Crystal record: SrPbAsBr (Pmm2)

This crystal was derived from SrPbAsI (Pmm2; itself a randomly generated crystal) by replacing I by Br.

Structure relaxed by PBE+D3(BJ) in the program VASP. Also run on that structure: the hybrid PBE0@PBE (GPAW) and GLLB-SC (GPAW). Relaxed separately: the machine-learned potential PET-OMat-S+D3(BJ).

Computing times, on virtual CPUs of a shared server
Method | k-points | One run
PBE+D3(BJ) (VASP) | 6×5×3 | not given
GLLB-SC (GPAW) | 6×5×3 | 44 s on 2 CPUs
PBE0@PBE (GPAW) | 4×3×2 | 55 s on 2 CPUs
PET-OMat-S+D3(BJ) | n/a | under 1 s on 1 CPU
One run is the wall time to compute the 4-atom cell from scratch, at fixed geometry with those k-points, plus any analysis of its bands, orbitals and charges, which differs between methods.

A machine-learned potential finds that this structure, once disturbed, distorts and gains at least 244 meV per atom. The PBE0@PBE k-mesh misses a band edge, which was reached by a step of 0.51 eV along the PBE+D3(BJ) bands. Spin-orbit coupling is left out of the properties listed below, though the crystal holds Pb. The formation energy's elemental references include the Br2 molecule. In PBE+D3(BJ), the valence edge lies off the points of symmetry and was only roughly located, which at times puts the hole mass 10% or more off.

Property | Method and value
Band gap (eV) | PBE+D3(BJ) gives 0.31, PBE0@PBE gives 1.48, GLLB-SC gives 1.21
Formation energy (eV/atom) | PBE+D3(BJ) gives −0.821, PET-OMat-S+D3(BJ) gives −0.842
Volume per atom (Å³) | PBE+D3(BJ) gives 42.25, PET-OMat-S+D3(BJ) gives 42.46
Harmonic-mean hole mass (m_e) | PBE+D3(BJ) gives 0.84, GLLB-SC gives 0.96
Highest TO phonon at Γ (cm⁻¹) | PBE+D3(BJ) gives 180, PET-OMat-S+D3(BJ) gives 177

In PBE+D3(BJ) the gap is indirect; the conduction edge is mainly Pb p.

At 0 K, PBE+D3(BJ) finds it unstable, with imaginary vibration at the zone centre (down to 31i cm⁻¹).

The crystal is orthorhombic (Pmm2). Its primitive cell in extended XYZ format, in Å:
4
Lattice="4.2901 0 0 0 5.1237 0 0 0 7.6888" pbc="T T T"
As 2.145 0 2.316
Sr 2.145 2.562 0.75
Br 0 2.562 6.398
Pb 0 0 4.098

Sr has 2 As at 3.00 and 2 Br at 2.96 Å.